Relaxed structures: amorphous Hf62Sr38 oxynitride with 40% N

A learned potential made each cell by melting and quenching, and DFT then relaxed it at 0 K.

A cell of the glass, with its volume free (Hf27N24O35Sr17), relaxed in r2SCAN+rVV10:
103
Lattice="11.6622 0 0 0 11.6622 0 0 0 11.6622" pbc="T T T"
O 3.144 9.078 0.052
O 5.333 0.727 0.221
O 9.163 7.882 0.422
O 0.884 10.957 0.353
Sr 0.97 1.812 0.832
Sr 0.798 6.364 0.766
Sr 10.205 10.199 0.811
Sr 4.494 7.218 0.941
O 3.283 2.524 1.139
O 2.936 5.349 1.235
N 5.331 4.121 1.254
O 8.12 11.523 1.285
N 8.12 5.181 1.41
Sr 6.175 10.168 1.681
N 10.103 1.979 1.844
Hf 5.168 1.895 1.879
Hf 8.899 6.882 2.197
Sr 2.081 10.065 2.335
O 2.033 7.521 2.638
O 4.746 0.115 2.723
Hf 8.53 1.108 2.725
Hf 3.17 4.077 2.733
O 10.819 6.372 2.696
O 1.345 3.352 2.845
Hf 6.656 4.705 2.849
O 7.733 8.534 2.834
N 6.958 2.459 2.879
O 5.336 6.354 3.029
N 11.355 9.315 3.052
Sr 10.702 3.963 3.187
N 4.732 8.992 3.618
O 4.266 2.619 3.675
O 7.911 6.201 3.93
Hf 0.341 7.724 3.9
Hf 3.464 7.211 4.071
Hf 6.38 7.748 4.267
O 9.038 11.659 4.314
O 3.075 5.158 4.464
Hf 4.446 10.872 4.521
O 2.55 11.497 4.522
Sr 9.411 9.36 4.602
O 6.149 4.41 4.781
Hf 6.136 2.354 4.946
Sr 2.056 2.124 4.979
N 6.188 0.299 5.29
O 11.441 3.527 5.449
O 10.824 7.34 5.53
N 2.176 7.98 5.453
N 4.908 7.062 5.682
N 8.112 2.427 5.841
O 7.474 8.422 5.877
Hf 8.329 0.349 6.187
Sr 1.2 5.484 6.151
Hf 4.867 5.042 6.25
Sr 8.465 6.049 6.395
N 4.911 2.639 6.604
Hf 9.943 2.869 6.598
N 4.2 10.403 6.625
Hf 3.787 8.416 6.777
O 9.422 10.105 6.965
Hf 5.365 0.32 7.267
N 10.043 1.052 7.388
O 2.041 2.128 7.402
Sr 1.919 11.275 7.351
N 6.399 5.27 7.503
N 3.356 5.07 7.79
Hf 7.692 9.247 7.758
Sr 11.099 8.217 7.876
N 7.181 11.321 7.853
O 9.534 4.196 7.97
Hf 3.649 2.986 8.22
O 0.383 5.933 8.32
Sr 7.11 3.1 8.355
O 5.649 8.269 8.394
O 8.691 7.555 8.467
O 2.711 8.396 8.474
Hf 10.062 11.23 8.843
O 0.225 10.427 8.917
N 5.063 1.435 9.013
Sr 0.627 3.472 9.119
Hf 5.6 6.172 9.079
Hf 1.999 6.625 9.355
N 8.749 9.872 9.71
N 3.206 10.793 9.665
Sr 9.757 5.629 9.868
Hf 4.406 9.064 10.018
O 5.128 4.315 10.076
N 2.695 2.502 10.198
O 3.999 6.965 10.234
N 7.157 6.204 10.398
N 0.755 7.858 10.447
Sr 7.214 0.201 10.474
O 10.091 0.742 10.513
Hf 3.889 0.858 10.477
Hf 1.524 9.779 10.538
O 1.91 5.064 10.599
Hf 7.859 8.209 10.596
N 7.847 2.883 10.79
O 10.978 3.752 11.128
N 6.12 9.136 11.118
Hf 3.533 4.061 11.327
Hf 9.627 2.392 11.542
Hf 6.852 4.472 11.5

A cell of the glass, with its volume free (Hf26N22O34Sr15), relaxed in r2SCAN+rVV10:
97
Lattice="11.3819 0 0 0 11.3819 0 0 0 11.3819" pbc="T T T"
O 4.344 5.454 0.043
Sr 5.142 8.51 0.015
O 9.874 0.727 0.134
Hf 8.247 7.066 0.099
O 3.253 10.251 0.494
Sr 4.596 1.019 0.583
O 7.237 8.296 1.377
N 1.149 1.429 1.473
Hf 1.783 3.471 1.708
N 0.094 9.703 1.722
Sr 8.11 10.592 1.701
Hf 1.706 10.869 1.682
Hf 10.406 1.638 1.787
O 8.363 2.338 1.871
Hf 8.817 4.326 1.851
O 6.44 4.705 1.885
N 10.834 3.73 1.977
N 2.261 5.594 1.961
O 9.11 6.399 1.953
O 3.784 3.197 2.163
O 4.491 7.423 2.165
Hf 4.308 5.226 2.288
Hf 5.962 8.317 3.208
O 6.226 10.307 3.281
Hf 11.045 10.065 3.641
N 10.222 0.692 3.66
O 9.132 9.272 3.68
N 1.759 10.867 3.686
O 11.171 6.54 3.842
Hf 9.059 7.311 3.791
Sr 2.474 7.567 3.771
Hf 11.142 4.563 3.916
O 1.39 3.299 3.968
Sr 6.243 3.349 3.953
N 9.062 4.094 4.215
N 7.115 6.976 4.221
N 4.428 5.191 4.314
Hf 1.205 1.341 4.542
Sr 4.225 10.876 4.525
N 4.754 8.352 5
Hf 9.261 2.116 5.067
O 0.423 8.853 5.094
O 7.384 1.639 5.389
Hf 5.461 6.408 5.474
O 2.81 1.301 5.634
Sr 7.762 10.295 5.585
N 9.426 7.225 5.913
Sr 2.856 4.039 5.959
Hf 0.14 6.984 5.962
N 11.151 1.501 6.061
N 11.128 4.813 6.06
Hf 8.841 5.208 6.178
O 2.142 6.585 6.165
O 6.799 4.987 6.29
O 5.582 10.634 6.475
O 4.851 2.999 6.973
N 8.935 3.257 7.061
Hf 4.997 8.88 7.235
Sr 0.417 10.305 7.201
Hf 11.081 3.129 7.287
Hf 6.801 2.856 7.358
N 4.655 6.795 7.541
O 9.343 9.937 7.51
Sr 4.294 0.809 7.632
O 7.004 8.27 7.656
O 2.916 9.299 7.7
N 0.186 7.72 7.931
Hf 9.433 7.972 7.925
Hf 2.443 7.27 8.05
O 1.572 3.344 8.09
N 8.715 6.007 8.223
O 6.798 1.246 8.449
Hf 6.538 6.317 8.44
N 6.701 4.196 9.023
O 2.498 5.619 9.146
O 4.941 9.746 9.177
Sr 7.348 10.332 9.178
Hf 8.793 4.335 9.258
N 10.565 3.293 9.363
Sr 3.854 3.53 9.388
O 1.026 10.481 9.567
Hf 0.73 4.608 9.678
O 3.249 0.782 9.803
Hf 2.974 10.14 9.8
O 9.107 8.281 10.124
Sr 0.709 1.394 10.261
O 2.659 8.025 10.295
N 6.554 6.745 10.403
Sr 0.039 8.617 10.745
Sr 7.774 1.74 10.761
O 0.426 6.239 10.817
O 5.6 2.846 11.063
N 1.884 3.843 11.081
Hf 6.246 4.694 11.191
N 8.422 4.817 11.254
Hf 2.409 6.119 11.357
O 6.611 11.152 11.371

A cell of the glass, with its volume free (Hf25N22O33Sr16), relaxed in r2SCAN+rVV10:
96
Lattice="11.4206 0 0 0 11.4206 0 0 0 11.4206" pbc="T T T"
Hf 2.529 0.98 0.027
Sr 4.904 9.905 0.045
N 5.377 7.082 0.161
N 9.528 10.213 0.444
Hf 10.937 2.423 0.526
Sr 4.882 4.053 0.55
N 0.207 8.283 0.516
N 9.017 7.171 0.7
N 0.532 0.62 0.797
O 7.273 4.797 0.943
O 0.278 4.094 1.171
O 3.081 2.525 1.299
N 2.639 5.997 1.53
N 9.265 2.523 1.649
Sr 7.798 0.305 1.783
O 5.985 1.912 1.845
Hf 4.272 7.232 1.914
Hf 9.722 8.728 1.852
O 3.107 11.36 1.913
Hf 1.22 7.367 1.979
Sr 9.57 5.241 2.209
O 5.184 9.056 2.56
Hf 4.32 1.493 2.725
Hf 1.14 11.31 2.697
O 2.615 8.501 2.846
Sr 1.877 3.936 3.054
O 11.027 7.141 3.144
O 11.079 9.949 3.102
N 8.268 9.399 3.167
O 5.239 6.453 3.396
Hf 10.11 2.22 3.602
N 0.626 1.503 3.728
Hf 6.752 8.085 3.701
O 4.132 3.163 3.785
Sr 6.43 4.368 3.951
O 7.831 6.434 4.06
Hf 3.94 9.851 4.232
N 8.879 0.802 4.417
N 10.428 4.011 4.411
N 4.54 0.416 4.51
O 2.018 10.718 4.454
Hf 9.595 10.381 4.556
Sr 0.979 8.482 5.079
O 5.787 8.982 5.159
Sr 9.722 6.287 5.443
Sr 6.687 11.297 5.52
Hf 1.098 0.664 5.732
O 6.549 2.362 5.736
Hf 4.566 2.512 5.789
O 3.227 8.872 5.817
O 1.214 5.668 5.855
O 2.176 2.676 6.024
O 4.948 4.446 5.979
Sr 3.87 6.52 6.098
O 8.565 9.435 6.081
N 11.164 10.524 6.057
Hf 0.268 3.799 6.165
O 11.033 1.87 6.488
Sr 8.661 1.989 6.789
O 9.733 4.357 7.083
N 10.997 7.716 7.094
Hf 10.112 9.479 7.439
O 1.855 0.621 7.669
Sr 6.467 8.795 7.714
O 6.205 11.215 7.834
N 4.434 2.257 7.928
Hf 0.863 6.315 7.881
O 5.495 6.633 8.018
Hf 2.439 2.513 8.163
N 0.859 4.059 8.174
Sr 5.986 4.334 8.234
Sr 2.593 9.643 8.312
O 9.049 11.31 8.363
N 2.545 7.076 8.546
Sr 11.141 0.977 8.826
Hf 10.073 4.501 9.047
Hf 5.645 1.026 9.218
O 4.614 8.938 9.363
N 10.86 9.655 9.445
Hf 4.31 6.922 9.545
N 11.144 6.089 9.685
N 8.204 8.286 9.671
N 8.192 5.017 9.844
O 4.135 4.87 9.911
O 6.636 2.609 10.003
O 1.735 2.247 10.097
Hf 8.524 10.299 10.068
N 9.917 2.781 10.211
Hf 10.187 7.71 10.35
O 4.272 0.665 10.547
O 2.159 10.504 10.644
Sr 1.749 4.845 10.727
O 6.877 11.211 10.725
Hf 8.063 3.383 11.124
Hf 7.412 6.587 11.051
Hf 0.248 10.152 11.192

A cell of the glass, with its volume free (Hf27N24O35Sr17), relaxed in r2SCAN+rVV10:
103
Lattice="11.6404 0 0 0 11.6404 0 0 0 11.6404" pbc="T T T"
N 5.756 3.878 0.252
O 9.683 4.944 0.296
O 3.935 8.503 0.262
N 4.849 11.511 0.338
O 0.75 4.137 0.412
Sr 7.11 1.526 0.639
N 3.136 2.443 0.692
Hf 5.694 9.514 1.039
O 2.068 11.523 1.031
O 10.119 1.832 1.169
O 3.53 5.43 1.341
O 0.976 6.908 1.254
Sr 7.156 5.916 1.513
N 10.022 9.887 1.474
Hf 4.464 3.513 1.817
N 7.339 10.829 1.779
Hf 9.983 3.813 1.885
Hf 1.528 5.229 2.039
Hf 3.785 0.21 2.057
Sr 1.105 1.939 2.2
N 6.666 8.147 2.223
Hf 9.733 0.178 2.389
Sr 3.146 7.917 2.431
Hf 8.418 9.102 2.595
O 4.453 10.083 2.707
N 5.309 1.768 2.849
Sr 11.451 8.129 2.912
N 8.522 4.547 2.985
N 11.532 4.171 3.145
O 5.66 4.814 3.159
N 8.245 1.562 3.351
N 11.298 0.439 3.513
O 2.867 3.94 3.512
Hf 6.96 0.022 3.607
O 9.203 7.321 3.726
Hf 7.139 3.295 3.842
O 1.491 6.325 3.779
N 2.695 0.67 3.937
O 1.519 9.357 4.218
N 8.502 10.356 4.265
O 4.326 7.335 4.442
Hf 4.343 1.74 4.654
Hf 1.063 11.225 4.743
Hf 4.31 5.322 4.754
Hf 9.392 5.442 4.753
Hf 1.047 4.479 4.906
Sr 6.778 7.612 4.994
Sr 4.001 9.833 4.991
N 5.55 0.197 5.215
Sr 9.936 1.804 5.423
N 5.304 3.42 5.376
N 8.238 3.75 5.507
N 11.168 5.534 5.905
O 2.625 5.271 5.967
Sr 1.299 7.634 6.09
O 11.108 11.316 6.112
O 0.578 2.986 6.223
Hf 9.349 10.189 6.165
O 5.5 5.874 6.33
O 8.309 6.205 6.302
O 2.206 11.002 6.563
Hf 6.639 4.112 6.765
O 10.706 8.62 6.772
O 8.016 8.776 6.85
N 8.437 0.144 7.06
Hf 6.41 0.344 7.054
Hf 11.257 4.277 7.648
Hf 9.412 7.342 7.555
N 6.609 2.236 7.817
Sr 0.52 0.815 8.01
Hf 3.31 10.172 8.022
N 5.331 10.489 8.006
O 10.2 2.645 8.115
Sr 3.585 5.619 8.067
N 3.171 8.184 8.205
O 10.142 5.661 8.621
O 6.202 4.764 8.718
Sr 6.243 8.056 8.729
Hf 8.625 1.324 8.828
O 0.975 4.42 9.09
O 8.658 7.803 9.338
O 10.195 0.322 9.721
O 4.55 1.373 9.718
Hf 5.893 2.957 9.655
O 3.979 4.001 9.847
N 2.765 10.534 9.884
N 7.331 0.339 10.035
Hf 5.584 11.147 10.033
O 8.02 2.912 10.148
Sr 8.143 5.4 10.087
N 1.378 1.738 10.196
Hf 2.66 8.337 10.315
O 2.799 6.28 10.383
O 0.731 8.522 10.503
Sr 10.664 2.735 10.616
Hf 2.145 3.495 10.693
Sr 11.611 6.28 10.727
O 6.372 9.418 10.742
Sr 8.723 9.937 10.673
Hf 3.008 0.692 10.927
O 6.103 6.629 10.859
Hf 4.562 5.533 11.182
Sr 0.241 10.681 11.299

A cell of the glass, with its volume free (Hf26N22O34Sr15), relaxed in r2SCAN+rVV10:
97
Lattice="11.3765 0 0 0 11.3765 0 0 0 11.3765" pbc="T T T"
O 11.059 0.167 0.084
O 0.088 5.724 0.245
Hf 9.469 1.717 0.349
Hf 5.998 2.702 0.393
O 8.139 9.345 0.462
Hf 0.454 9.748 0.533
O 7.125 6.231 0.551
Hf 1.455 1.325 0.659
N 5.45 9.765 0.782
Hf 6.88 11.236 0.752
Hf 1.492 4.407 0.88
Hf 4.952 5.678 0.997
Sr 9.654 7.18 1.075
N 2.233 10.745 1.13
O 2.955 5.806 1.156
Sr 3.27 8.389 1.273
N 2.728 2.709 1.59
N 8.6 0.884 1.931
N 5.96 1.338 2.021
O 5.366 4.004 2.086
N 11.356 8.896 2.298
O 5.11 6.919 2.577
N 0.601 1.073 2.739
O 0.901 4.403 2.804
O 8.383 3.8 2.921
Hf 4.392 2.263 3.014
Hf 1.962 10.966 3.186
Hf 7.661 2.082 3.295
O 8.651 6.936 3.473
Sr 6.799 5.406 3.642
Sr 9.964 11.081 3.551
Hf 1.508 2.645 3.656
Sr 2.935 5.969 3.72
O 2.618 8.826 3.685
Sr 5.163 9.071 3.903
N 3.117 0.99 4.049
Sr 10.279 4.991 4.019
Hf 0.569 8.385 4.169
O 7.473 9.982 4.158
O 3.351 3.695 4.408
O 5.837 2.354 4.559
O 0.849 6.524 4.811
Hf 8.32 8.343 4.809
O 0.889 10.366 4.883
O 8.785 1.562 4.956
O 0.254 3.139 5.198
N 10.188 8.813 5.303
O 4.162 7.085 5.529
O 6.061 4.706 5.809
Sr 6.669 0.361 5.891
O 9.057 4.329 6.082
Hf 4.534 3.243 6.152
Sr 2.529 0.336 6.421
N 7.061 7.692 6.353
N 4.675 10.04 6.436
Hf 10.066 2.469 6.454
Hf 3.377 8.581 6.711
Hf 11.095 10.027 6.7
O 11.077 0.668 6.828
Sr 1.466 4.648 6.787
O 2.884 2.526 7.014
Hf 5.38 6.274 6.962
Hf 7.404 3.695 7.153
N 5.845 2.339 7.51
O 3.956 4.894 7.465
N 1.492 9.266 7.535
Sr 9.073 6.757 7.772
Hf 6.275 9.05 7.757
N 8.655 2.3 7.957
O 11.199 3.458 8.107
N 4.54 7.801 8.137
N 7.345 10.753 8.133
N 10.121 9.2 8.26
O 6.953 5.259 8.358
O 0.453 6.357 8.63
Hf 7.242 1.177 9.052
Hf 0.422 8.29 9.102
Sr 11.352 1.209 9.164
Sr 3.71 2.842 9.3
N 7.294 8.261 9.453
Sr 3.063 6.408 9.637
Hf 8.747 9.746 9.764
Hf 11.211 4.564 9.882
O 9.343 5.486 9.862
O 2.205 1.084 10.114
O 1.927 4.389 10.118
Hf 7.504 4.977 10.345
Sr 3.789 10.691 10.407
N 8.525 0.346 10.494
N 5.713 1.077 10.59
O 1.78 8.675 10.605
O 5.351 4.387 10.722
O 10.493 8.727 10.713
N 7.876 3.135 11.122
O 4.734 7.216 11.064
N 11.315 2.896 11.298
Hf 6.513 8.206 11.337

A cell of the glass, with its volume free (Hf25N22O33Sr16), relaxed in r2SCAN+rVV10:
96
Lattice="11.3573 0 0 0 11.3573 0 0 0 11.3573" pbc="T T T"
O 4.89 3.697 0.094
Sr 8.019 4.497 0.121
O 3.094 1.795 0.54
N 0.517 10.432 0.522
O 2.987 8.342 0.561
O 5.775 0.114 0.759
O 6.478 6.138 0.939
Hf 2.716 3.887 1.027
Sr 11.189 6.13 1.267
O 9.182 10.178 1.414
Sr 2.969 10.631 1.396
Sr 8.383 1.082 1.542
Hf 4.888 1.744 1.731
N 3.613 5.704 1.67
Sr 8.29 7.837 1.708
O 1.079 4.045 2.035
Hf 5.502 4.783 2.02
O 9.132 5.54 2.027
N 6.586 2.901 2.212
Hf 2.936 7.494 2.347
Hf 11.02 10.195 2.377
O 10.618 8.199 2.549
O 3.922 3.323 2.675
O 10.364 0.684 3.018
N 4.343 0.435 3.186
O 1.327 6.649 3.257
N 1.774 9.489 3.469
Sr 11.277 2.775 3.639
N 4.383 7.985 3.725
O 6.338 5.176 3.806
O 7.524 0.797 3.982
Sr 2.607 4.835 4.109
O 7.457 8.159 4.136
Hf 6.853 2.694 4.278
Hf 0.263 8.127 4.337
Sr 8.871 5.391 4.369
Sr 6.116 10.304 4.402
O 8.959 2.787 4.506
N 10.353 9.835 4.772
Hf 9.477 0.391 4.869
Hf 3.579 1.14 4.872
Hf 5.825 6.87 4.868
O 2.118 2.531 4.988
Hf 3.095 9.084 5.01
N 5.08 2.34 5.485
N 10.287 7.136 5.609
Hf 8.791 8.531 5.636
O 4.632 5.509 5.864
N 10.905 1.445 5.963
N 10.911 4.313 5.963
N 1.752 7.858 5.975
O 8.138 10.553 6.005
O 7.381 3.703 6.125
O 7.396 6.516 6.193
N 3.464 10.842 6.169
O 5.191 8.301 6.282
Hf 9.35 3.1 6.61
Hf 0.46 6.085 6.609
Hf 3.96 3.739 6.694
Hf 0.968 2.866 6.765
N 2.094 4.79 6.823
Sr 0.625 10.632 6.941
Sr 6.362 1.813 7.543
Sr 3.455 6.821 7.535
O 8.266 8.64 7.635
Hf 6.884 5.144 7.718
N 8.766 1.341 7.804
O 2.858 2.408 7.863
Hf 6.105 8.526 8.078
Hf 8.474 10.661 8.097
N 5.126 4.005 8.338
Hf 3.935 10.732 8.259
N 6.279 10.683 8.297
N 8.529 4.198 8.501
N 11.244 2.795 8.577
O 0.329 6.41 8.601
O 10.392 10.162 8.798
N 4.178 8.817 8.928
N 6.544 6.744 8.992
O 2.073 10.852 8.956
Sr 9.267 6.974 9.051
Hf 9.32 2.367 9.449
O 4.649 1.066 9.467
Hf 0.497 4.533 9.462
Hf 3.989 3.026 9.737
Sr 1.502 8.768 10.05
O 8.062 10.461 10.201
Hf 6.425 0.285 10.286
N 2.286 4.148 10.334
Sr 1.08 1.176 10.399
O 7.418 1.989 10.427
O 10.427 4.6 10.756
Sr 4.742 6.797 10.805
O 10.02 1.084 10.856
O 10.081 8.115 10.946
Hf 10.026 10.139 10.888
